Relaxed structures from a DFT study of these cases:
- bis(ethylcyclopentadienyl)ruthenium adsorbed on a full inhibitor layer of benzenethiol (bound by PhSH → C6H5S* + ½ H2; 2.8 per nm²) on bare TiN(100)
- the reaction [C6H5S]* + Ru(EtCp)2 → EtCp* + [C6H5S]Ru(EtCp) (Ru(EtCp)2 = bis(ethylcyclopentadienyl)ruthenium) at a full inhibitor layer of benzenethiol (bound by PhSH → C6H5S* + ½ H2; 2.8 per nm²) on bare TiN(100)
- bis(ethylcyclopentadienyl)ruthenium adsorbed on a full inhibitor layer of benzenethiol (bound by PhSH → C6H5S* + ½ H2; 2.8 per nm²), less one molecule per cell, on bare TiN(100)
- the reaction [C6H5S]* + Ru(EtCp)2 → EtCp* + [C6H5S]Ru(EtCp) (Ru(EtCp)2 = bis(ethylcyclopentadienyl)ruthenium) at a full inhibitor layer of benzenethiol (bound by PhSH → C6H5S* + ½ H2; 2.8 per nm²), less one molecule per cell, on bare TiN(100)

They can include metastable forms and reference structures, such as a clean host or a free molecule. Learned potentials proposed many of the starting structures, and made any amorphous part.

A slab (C38H38N80RuS4Ti80), relaxed in r2SCAN+rVV10 with the first 80 atoms held:
241
Lattice="13.3585 0 0 0 13.3585 0 0 0 27.5" pbc="T T F"
N 0 0 6
N 6.679 0 6
Ti 4.676 0.668 6
Ti 11.355 0.668 6
N 2.672 1.336 6
N 9.351 1.336 6
Ti 0.668 2.004 6
Ti 7.347 2.004 6
N 5.343 2.672 6
N 12.023 2.672 6
Ti 3.34 3.34 6
Ti 10.019 3.34 6
N 1.336 4.008 6
N 8.015 4.008 6
Ti 6.011 4.676 6
Ti 12.691 4.676 6
N 4.008 5.343 6
N 10.687 5.343 6
Ti 2.004 6.011 6
Ti 8.683 6.011 6
N 0 6.679 6
N 6.679 6.679 6
Ti 4.676 7.347 6
Ti 11.355 7.347 6
N 2.672 8.015 6
N 9.351 8.015 6
Ti 0.668 8.683 6
Ti 7.347 8.683 6
N 5.343 9.351 6
N 12.023 9.351 6
Ti 3.34 10.019 6
Ti 10.019 10.019 6
N 1.336 10.687 6
N 8.015 10.687 6
Ti 6.011 11.355 6
Ti 12.691 11.355 6
N 4.008 12.023 6
N 10.687 12.023 6
Ti 2.004 12.691 6
Ti 8.683 12.691 6
Ti 0 0 8.112
Ti 6.679 0 8.112
N 4.676 0.668 8.112
N 11.355 0.668 8.112
Ti 2.672 1.336 8.112
Ti 9.351 1.336 8.112
N 0.668 2.004 8.112
N 7.347 2.004 8.112
Ti 5.343 2.672 8.112
Ti 12.023 2.672 8.112
N 3.34 3.34 8.112
N 10.019 3.34 8.112
Ti 1.336 4.008 8.112
Ti 8.015 4.008 8.112
N 6.011 4.676 8.112
N 12.691 4.676 8.112
Ti 4.008 5.343 8.112
Ti 10.687 5.343 8.112
N 2.004 6.011 8.112
N 8.683 6.011 8.112
Ti 0 6.679 8.112
Ti 6.679 6.679 8.112
N 4.676 7.347 8.112
N 11.355 7.347 8.112
Ti 2.672 8.015 8.112
Ti 9.351 8.015 8.112
N 0.668 8.683 8.112
N 7.347 8.683 8.112
Ti 5.343 9.351 8.112
Ti 12.023 9.351 8.112
N 3.34 10.019 8.112
N 10.019 10.019 8.112
Ti 1.336 10.687 8.112
Ti 8.015 10.687 8.112
N 6.011 11.355 8.112
N 12.691 11.355 8.112
Ti 4.008 12.023 8.112
Ti 10.687 12.023 8.112
N 2.004 12.691 8.112
N 8.683 12.691 8.112
N 0.006 0.003 10.243
Ti 4.662 0.653 10.225
Ti 11.349 0.659 10.227
N 9.349 1.335 10.238
Ti 0.679 2.012 10.223
Ti 7.349 2.001 10.231
N 5.343 2.67 10.242
N 12.022 2.669 10.241
Ti 3.343 3.372 10.225
Ti 10.02 3.361 10.22
N 1.327 4.01 10.245
Ti 6 4.687 10.224
Ti 12.67 4.683 10.235
Ti 2.012 5.995 10.223
Ti 8.701 5.992 10.238
Ti 4.662 7.326 10.237
Ti 11.343 7.329 10.226
N 9.352 8.013 10.246
Ti 0.678 8.714 10.237
Ti 7.351 8.679 10.231
N 5.342 9.343 10.244
N 12.027 9.346 10.243
Ti 3.34 10.046 10.234
Ti 10.036 10.025 10.232
N 8.016 10.68 10.231
Ti 6.002 11.358 10.214
Ti 12.703 11.353 10.227
N 10.689 12.022 10.241
Ti 2.011 12.659 10.234
Ti 8.675 12.678 10.227
N 6.675 -0.001 10.255
N 2.672 1.338 10.251
N 8.008 4.004 10.251
N 4.006 5.348 10.258
N 10.686 5.343 10.258
N 0.003 6.687 10.252
N 6.683 6.678 10.252
N 2.671 8.02 10.251
N 1.34 10.689 10.26
N 4.011 12.025 10.259
Ti -0.001 0.003 12.239
Ti 9.346 1.317 12.229
Ti 5.35 2.679 12.232
Ti 12.026 2.673 12.237
Ti 6.678 6.672 12.248
Ti 13.344 6.682 12.244
Ti 2.661 8.013 12.249
Ti 5.362 9.347 12.25
Ti 8.025 10.679 12.237
N 4.672 0.706 12.309
Ti 2.662 1.351 12.265
N 0.668 2.006 12.343
N 3.342 3.337 12.291
N 10.018 3.312 12.308
Ti 1.322 4.006 12.281
Ti 8.01 3.993 12.287
N 6.018 4.673 12.343
N 1.975 6.026 12.318
Ti 9.356 8.01 12.251
Ti 12.049 9.353 12.251
N 3.353 10.018 12.328
N 6.04 11.319 12.281
N 12.677 11.362 12.319
Ti 10.67 12.033 12.276
Ti 6.667 13.344 12.288
N 11.36 0.674 12.351
N 7.342 1.99 12.368
N 12.688 4.678 12.359
Ti 3.996 5.341 12.426
Ti 10.675 5.332 12.43
N 8.667 6.012 12.353
N 4.675 7.351 12.387
N 11.359 7.358 12.352
N 0.677 8.682 12.36
N 7.355 8.674 12.379
N 10.026 10.017 12.351
Ti 1.359 10.719 12.449
Ti 4.038 12.048 12.39
N 2.012 12.714 12.35
N 8.673 12.686 12.364
H 4.442 9.721 14.291
H 9.012 2.844 14.469
H 7.836 10.576 14.465
H 11.224 11.511 14.516
H 10.064 9.226 14.71
S 4.817 12.6 14.738
H 12.159 9.806 14.815
S 3.734 5.185 14.867
S 10.561 5.243 14.902
S 1.403 11.077 14.86
H 11.601 0.763 15.036
C 8.384 3.538 15.013
C 2.59 3.855 15.033
H 0.837 5.099 15.016
C 10.491 12.17 14.978
H 4.105 2.313 15.145
C 1.205 4.082 15.086
C 3.04 2.524 15.179
H 8.574 8.379 15.177
C 4.966 9.863 15.235
C 10.741 0.183 15.328
H 6.785 2.123 15.252
C 12.855 9.126 15.304
C 2.15 1.49 15.44
C 0.312 3.037 15.37
C 8.927 4.782 15.362
C 9.233 9.218 15.418
C 8.453 10.517 15.387
C 7.148 3.116 15.509
H 12.612 3.274 15.46
C 0.818 9.542 15.497
C 9.222 11.785 15.546
H 2.532 0.484 15.578
C 0.782 1.747 15.564
H 11.394 7.583 15.621
H 5.157 7.76 15.613
C 5.104 11.175 15.718
H 0.113 0.934 15.826
C 12.412 7.905 15.79
C 5.292 8.76 16.016
C 9.632 0.651 16.092
C 8.165 5.614 16.199
C 1.676 8.708 16.221
H 7.688 10.49 16.163
C 8.703 12.935 16.216
C 6.425 3.937 16.357
H 2.695 9.029 16.396
H 9.652 9.049 16.412
H 9.521 1.64 16.506
H 8.568 6.575 16.494
C 13.28 7.073 16.491
C 6.939 5.189 16.688
C 1.233 7.483 16.706
H 7.747 12.973 16.716
H 5.471 3.62 16.755
H 12.924 6.12 16.863
C 5.484 11.331 17.06
Ru 10.618 12.357 17.132
H 1.925 6.844 17.243
H 6.371 5.84 17.343
C 5.717 8.939 17.328
H 0.002 11.391 17.373
H 5.538 12.331 17.477
C 5.779 10.229 17.85
H 5.958 8.087 17.951
H 11.394 9.665 18.002
C 12.49 11.612 17.972
C 11.435 10.704 18.294
H 12.778 0.406 18.511
C 12.18 12.868 18.57
H 6.063 10.38 18.884
H 8.814 10.064 19.013
C 10.467 11.391 19.095
H 7.855 12.383 19.293
C 10.936 12.735 19.258
C 9.25 10.781 19.716
H 10.436 0.158 19.808
C 8.201 11.796 20.146
H 9.566 10.197 20.589
H 7.34 11.301 20.597
H 8.601 12.488 20.89

A slab (C25H24N80S3Ti80), relaxed in r2SCAN+rVV10 with the first 80 atoms held:
212
Lattice="13.3585 0 0 0 13.3585 0 0 0 27.5" pbc="T T F"
N 0 0 6
N 6.679 0 6
Ti 4.676 0.668 6
Ti 11.355 0.668 6
N 2.672 1.336 6
N 9.351 1.336 6
Ti 0.668 2.004 6
Ti 7.347 2.004 6
N 5.343 2.672 6
N 12.023 2.672 6
Ti 3.34 3.34 6
Ti 10.019 3.34 6
N 1.336 4.008 6
N 8.015 4.008 6
Ti 6.011 4.676 6
Ti 12.691 4.676 6
N 4.008 5.343 6
N 10.687 5.343 6
Ti 2.004 6.011 6
Ti 8.683 6.011 6
N 0 6.679 6
N 6.679 6.679 6
Ti 4.676 7.347 6
Ti 11.355 7.347 6
N 2.672 8.015 6
N 9.351 8.015 6
Ti 0.668 8.683 6
Ti 7.347 8.683 6
N 5.343 9.351 6
N 12.023 9.351 6
Ti 3.34 10.019 6
Ti 10.019 10.019 6
N 1.336 10.687 6
N 8.015 10.687 6
Ti 6.011 11.355 6
Ti 12.691 11.355 6
N 4.008 12.023 6
N 10.687 12.023 6
Ti 2.004 12.691 6
Ti 8.683 12.691 6
Ti 0 0 8.112
Ti 6.679 0 8.112
N 4.676 0.668 8.112
N 11.355 0.668 8.112
Ti 2.672 1.336 8.112
Ti 9.351 1.336 8.112
N 0.668 2.004 8.112
N 7.347 2.004 8.112
Ti 5.343 2.672 8.112
Ti 12.023 2.672 8.112
N 3.34 3.34 8.112
N 10.019 3.34 8.112
Ti 1.336 4.008 8.112
Ti 8.015 4.008 8.112
N 6.011 4.676 8.112
N 12.691 4.676 8.112
Ti 4.008 5.343 8.112
Ti 10.687 5.343 8.112
N 2.004 6.011 8.112
N 8.683 6.011 8.112
Ti 0 6.679 8.112
Ti 6.679 6.679 8.112
N 4.676 7.347 8.112
N 11.355 7.347 8.112
Ti 2.672 8.015 8.112
Ti 9.351 8.015 8.112
N 0.668 8.683 8.112
N 7.347 8.683 8.112
Ti 5.343 9.351 8.112
Ti 12.023 9.351 8.112
N 3.34 10.019 8.112
N 10.019 10.019 8.112
Ti 1.336 10.687 8.112
Ti 8.015 10.687 8.112
N 6.011 11.355 8.112
N 12.691 11.355 8.112
Ti 4.008 12.023 8.112
Ti 10.687 12.023 8.112
N 2.004 12.691 8.112
N 8.683 12.691 8.112
N 6.681 0.006 10.231
Ti 4.665 0.654 10.218
N 9.357 1.339 10.248
Ti 0.672 1.987 10.237
Ti 7.353 2.014 10.217
N 5.342 2.675 10.243
Ti 3.34 3.362 10.241
Ti 10.023 3.357 10.228
N 8.011 4.01 10.238
Ti 6.001 4.687 10.225
Ti 12.68 4.675 10.235
Ti 2.005 6.005 10.216
Ti 8.704 5.994 10.214
N 6.682 6.685 10.238
Ti 11.345 7.322 10.229
Ti 4.654 7.351 10.214
N 9.35 8.013 10.24
Ti 7.346 8.69 10.228
N 12.029 9.34 10.242
N 5.34 9.354 10.242
Ti 10.036 10.018 10.213
N 8.014 10.689 10.236
Ti 5.988 11.362 10.214
Ti 12.697 11.36 10.208
N 10.686 12.023 10.238
Ti 2.013 12.671 10.243
Ti 8.685 12.689 10.228
Ti 11.363 0.656 10.252
N 2.672 1.337 10.253
N 12.026 2.664 10.254
N 1.33 4.001 10.253
N 10.689 5.339 10.258
N 4.005 5.351 10.251
N 13.356 6.681 10.254
N 2.667 8.022 10.278
Ti 0.679 8.695 10.268
Ti 3.34 10.037 10.256
N 1.338 10.684 10.281
N 4.008 12.024 10.27
N 0.007 13.353 10.267
Ti 6.688 0.014 12.22
Ti 5.349 2.691 12.237
Ti 6.686 6.689 12.22
Ti 9.348 8.009 12.238
Ti 8.027 10.684 12.224
N 12.643 11.321 12.193
N 4.696 0.7 12.311
Ti 2.676 1.328 12.256
Ti 9.346 1.341 12.258
N 7.347 2.011 12.34
Ti 12.034 2.66 12.254
N 10.021 3.324 12.305
Ti 1.343 3.999 12.285
Ti 7.999 4.009 12.27
Ti 4.015 5.375 12.347
N 1.954 5.994 12.251
N 8.658 6.022 12.309
Ti 13.344 6.673 12.256
N 4.72 7.377 12.276
Ti 2.672 7.987 12.344
Ti 12.009 9.341 12.275
Ti 5.348 9.364 12.263
N 10.013 10.012 12.316
N 6.039 11.353 12.296
Ti 10.664 12.014 12.273
N 2.042 12.702 12.329
N 11.353 0.666 12.404
N 0.672 1.988 12.395
N 3.353 3.341 12.376
N 6.004 4.696 12.354
N 12.692 4.665 12.361
Ti 10.67 5.325 12.414
N 11.346 7.341 12.374
N 0.669 8.672 12.422
N 7.357 8.688 12.389
N 3.342 10.026 12.393
Ti 1.339 10.709 12.365
N 8.674 12.692 12.382
Ti 13.354 13.332 12.357
Ti 4.033 12.047 12.463
H 4.69 9.18 14.498
H 5.742 12.647 14.466
S 3.505 6.479 14.618
H 6.196 10.126 14.675
S 0.354 12.005 14.652
C 4.707 12.376 14.683
H 2.895 3.653 14.769
S 10.313 5.172 14.881
C 12.194 11.181 14.901
H 3.807 1.057 15.04
C 9.037 3.971 15.028
H 7.414 5.377 14.981
H 13.1 9.228 14.95
C 12.162 9.771 14.998
C 10.969 11.873 15.014
H 10.977 12.958 14.984
C 2.039 4.203 15.141
C 7.681 4.329 15.064
H 10.4 2.312 15.22
C 9.355 2.605 15.219
C 2.107 5.603 15.212
C 5.247 9.873 15.167
C 6.687 3.377 15.335
C 10.971 9.095 15.271
C 9.784 11.18 15.29
C 3.803 13.352 15.257
H 5.655 3.71 15.409
H 10.978 8.014 15.372
C 9.777 9.797 15.43
C 4.459 11.128 15.373
H 8.861 11.738 15.415
C 8.365 1.672 15.493
C 7.02 2.052 15.562
H 0.912 2.43 15.592
C 0.93 3.515 15.639
H 8.645 0.643 15.692
H 8.859 9.27 15.666
H 6.254 1.326 15.809
C 1.023 6.297 15.77
H 1.072 7.378 15.844
C 13.234 4.214 16.209
H 6.123 8.183 16.214
C 3.401 11.333 16.24
C 3.009 12.704 16.179
C 13.289 5.604 16.272
C 5.547 9.084 16.438
H 12.369 3.693 16.597
H 12.465 6.15 16.716
H 2.199 13.142 16.744
H 4.625 8.769 16.926
H 2.925 10.58 16.854
H 6.111 9.699 17.143

A molecule (C13H14RuS), relaxed in r2SCAN+rVV10:
29
C13H14RuS
S 0.068 2.181 -2.014
C 0.164 0.438 -2.138
C 1.39 -0.278 -2.139
C 1.398 -1.648 -2.047
C 0.197 -2.375 -1.918
C -1.005 -1.712 -1.904
C -1.048 -0.306 -2.01
H 2.316 0.28 -2.213
H 2.343 -2.178 -2.061
H 0.227 -3.455 -1.839
H -1.937 -2.26 -1.831
H -1.994 0.191 -2.225
Ru -0.955 1.147 -0.252
C -1.671 -0.017 1.446
C -0.318 0.407 1.638
C 0.857 -0.493 1.84
C 2.197 0.154 1.512
C -0.319 1.854 1.63
C -1.651 2.305 1.386
C -2.482 1.133 1.251
H -1.994 -1.044 1.366
H 0.858 -0.833 2.883
H 0.713 -1.388 1.227
H 2.417 0.979 2.191
H 2.195 0.544 0.493
H 3.006 -0.572 1.6
H 0.549 2.482 1.757
H -1.982 3.329 1.329
H -3.541 1.133 1.043
